Relaxed structures: Al0.1875Ga0.8125N/In0.3125Al0.5Ga0.1875N on Al0.1875Ga0.8125N(10−10)

Each layer is strained to the substrate's lattice, and an alloy is one quasirandom cell.

Bulk In0.3125Al0.5Ga0.1875N, strained in its (10-10) plane (8 Al, 3 Ga, 5 In and 16 N atoms), relaxed in r2SCAN+rVV10:
32
Lattice="10.284 0 0 0 6.334 0 0 -3.167 5.7336" pbc="T T T"
N 5.799 4.733 0.894
N 0.831 4.769 0.942
Ga 3.842 4.76 0.931
In 8.971 4.756 0.925
In 9.053 1.548 0.982
N 0.891 1.581 0.953
Al 3.776 1.587 0.966
N 5.65 1.606 1.073
N 3.209 3.16 1.785
Al 1.364 0 1.931
N 8.145 3.149 1.895
Al 1.374 3.184 1.883
Al 6.311 3.158 1.903
N 3.237 0.024 1.971
Ga 6.297 0.013 1.962
N 8.23 -0.016 2.086
N 5.893 3.055 3.729
N 0.735 0.018 3.795
Al 3.783 0.016 3.836
Ga 9.036 0.004 3.809
N 5.634 0.124 3.782
In 9.037 3.117 3.752
N 0.916 3.172 3.791
In 3.789 3.162 3.8
N 8.469 -1.513 4.75
N 8.22 1.462 4.727
Al 6.352 1.562 4.748
Al 1.338 -1.547 4.791
In 6.37 -1.547 4.819
N 3.167 1.458 4.85
Al 1.33 1.568 4.795
N 3.211 -1.451 4.881

A superlattice of the two layers (22 Al, 32 Ga, 10 In and 64 N atoms), relaxed in r2SCAN:
128
Lattice="10.284 0 0 0 6.334 0 0 0 22.4321" pbc="T T T"
N 0.678 4.746 0.833
N 5.775 4.75 0.809
N 0.735 1.592 0.86
Ga 3.769 1.617 0.93
Ga 3.816 4.72 0.897
Ga 8.99 4.721 0.914
N 5.702 1.584 1.028
Ga 9.055 1.601 0.964
Al 1.276 3.18 1.785
Ga 6.388 3.189 1.838
Al 1.264 6.325 1.763
N 3.147 6.319 1.796
Ga 6.402 6.313 1.815
N 8.361 6.329 1.804
N 3.159 3.187 1.903
N 8.343 3.163 1.855
N 0.651 3.171 3.584
N 0.661 6.332 3.575
Ga 3.822 6.33 3.631
N 5.771 6.319 3.649
Ga 8.988 6.33 3.634
Al 3.819 3.174 3.664
N 5.713 3.183 3.662
Ga 8.99 3.169 3.658
Ga 1.278 1.586 4.546
N 8.347 1.579 4.545
N 3.226 1.614 4.55
Ga 6.387 1.588 4.557
N 3.221 4.723 4.563
Ga 6.393 4.746 4.582
Ga 1.276 4.751 4.555
N 8.35 4.752 4.552
N 0.681 1.582 6.433
Ga 3.809 1.584 6.411
N 5.759 1.585 6.399
Ga 9 1.581 6.359
N 0.682 4.753 6.44
Ga 3.807 4.752 6.42
N 5.757 4.75 6.413
Ga 9.003 4.752 6.364
N 8.343 0 7.239
Al 1.273 0.003 7.324
Ga 6.395 0.001 7.32
Al 1.259 3.166 7.327
N 3.144 3.164 7.341
Ga 6.405 3.167 7.317
N 8.357 3.166 7.252
N 3.163 0.005 7.368
Ga 8.989 0 9.042
N 0.661 0.004 9.135
Al 3.825 0.006 9.14
N 5.76 3.171 9.149
Ga 8.986 3.167 9.07
N 5.706 6.332 9.142
N 0.67 3.166 9.151
Ga 3.823 3.163 9.169
N 8.293 1.57 9.893
N 8.304 4.764 9.902
N 3.27 1.528 10.108
Ga 1.328 1.576 10.106
Ga 6.352 1.576 10.067
Ga 1.316 4.761 10.104
N 3.252 4.804 10.061
Ga 6.363 4.761 10.078
In 9.009 1.54 11.861
Al 3.84 1.556 11.923
N 5.733 1.604 11.923
Ga 3.848 4.791 11.925
In 9.005 4.783 11.884
N 0.843 1.576 12.026
N 5.797 4.736 11.969
N 0.85 4.77 12.033
N 3.23 3.139 12.709
N 8.18 3.156 12.825
Ga 6.331 0.035 12.934
Al 6.346 3.139 12.854
Al 1.388 3.169 12.896
Al 1.376 0.012 12.967
N 3.259 0.045 12.968
N 8.258 0.002 13.061
N 5.661 0.135 14.749
N 5.917 3.032 14.677
In 9.061 3.11 14.7
In 3.808 3.156 14.746
N 0.754 0.018 14.806
Al 3.811 0.021 14.818
Ga 9.058 0.008 14.793
N 0.943 3.167 14.787
N 8.251 1.471 15.72
Al 6.382 1.56 15.723
N 8.494 4.81 15.727
N 3.192 1.464 15.818
Al 1.351 1.567 15.783
Al 1.359 4.783 15.773
In 6.394 4.776 15.758
N 3.238 4.876 15.838
N 0.848 1.599 17.644
Ga 3.86 1.588 17.633
N 5.822 1.561 17.594
N 0.901 4.747 17.648
In 8.992 1.592 17.665
In 9.062 4.716 17.71
Al 3.803 4.756 17.655
N 5.681 4.774 17.753
N 3.226 6.32 18.483
Al 1.385 0.012 18.574
Al 1.377 3.167 18.613
N 3.255 3.196 18.647
Al 6.337 6.321 18.597
Ga 6.311 3.179 18.651
N 8.176 6.318 18.659
N 8.239 3.155 18.839
N 0.722 3.183 20.444
N 5.912 6.215 20.418
N 0.904 0 20.454
Al 3.787 3.189 20.502
N 5.647 3.293 20.469
In 3.797 6.32 20.509
In 9.03 6.29 20.549
Ga 9.04 3.178 20.575
Al 1.29 1.622 21.439
Al 1.294 4.724 21.439
Al 6.387 4.723 21.429
In 6.415 1.621 21.479
N 3.167 1.733 21.506
N 3.137 4.604 21.522
N 8.516 1.673 21.59
N 8.264 4.625 21.575
